Relaxed point defects in Cs2ZnO2 (Ibam)

Each is one defect in a periodic cell, named by the atoms that it adds and removes. Nearby atoms may have rearranged, and its site needn't be the most stable one. Unless it was free, the lattice is the bulk crystal's, which may come from another functional.

One interstitial O atom (Cs8O9Zn4), relaxed in r2SCAN with the lattice free:
21
Lattice="-3.8477 -5.7055 2.6526 3.6753 -5.6376 -2.7703 0.1332 0.1166 11.0515" pbc="T T T"
Zn 3.61 -5.687 -1.454
Cs 0.969 -7.381 -0.416
O 2.475 -4.802 -0.02
Zn 3.519 -5.89 1.229
Cs -1.494 -7.493 2.674
O -2.808 -4.694 2.674
O 2.823 -6.634 2.847
Cs 1.298 -4.068 2.847
O -2.823 -6.789 5.338
Cs -1.598 -3.913 5.358
O 2.782 -4.564 5.47
Cs 1.412 -7.272 5.563
Cs -1.437 -7.295 7.982
O -2.789 -4.608 8.079
Cs 1.367 -3.808 8.091
O 2.785 -6.601 8.185
O -1.319 -4.394 8.161
Zn -3.669 -5.688 9.622
O -2.475 -6.52 10.94
Cs -1.015 -3.985 11.042
Zn -3.656 -5.57 12.299
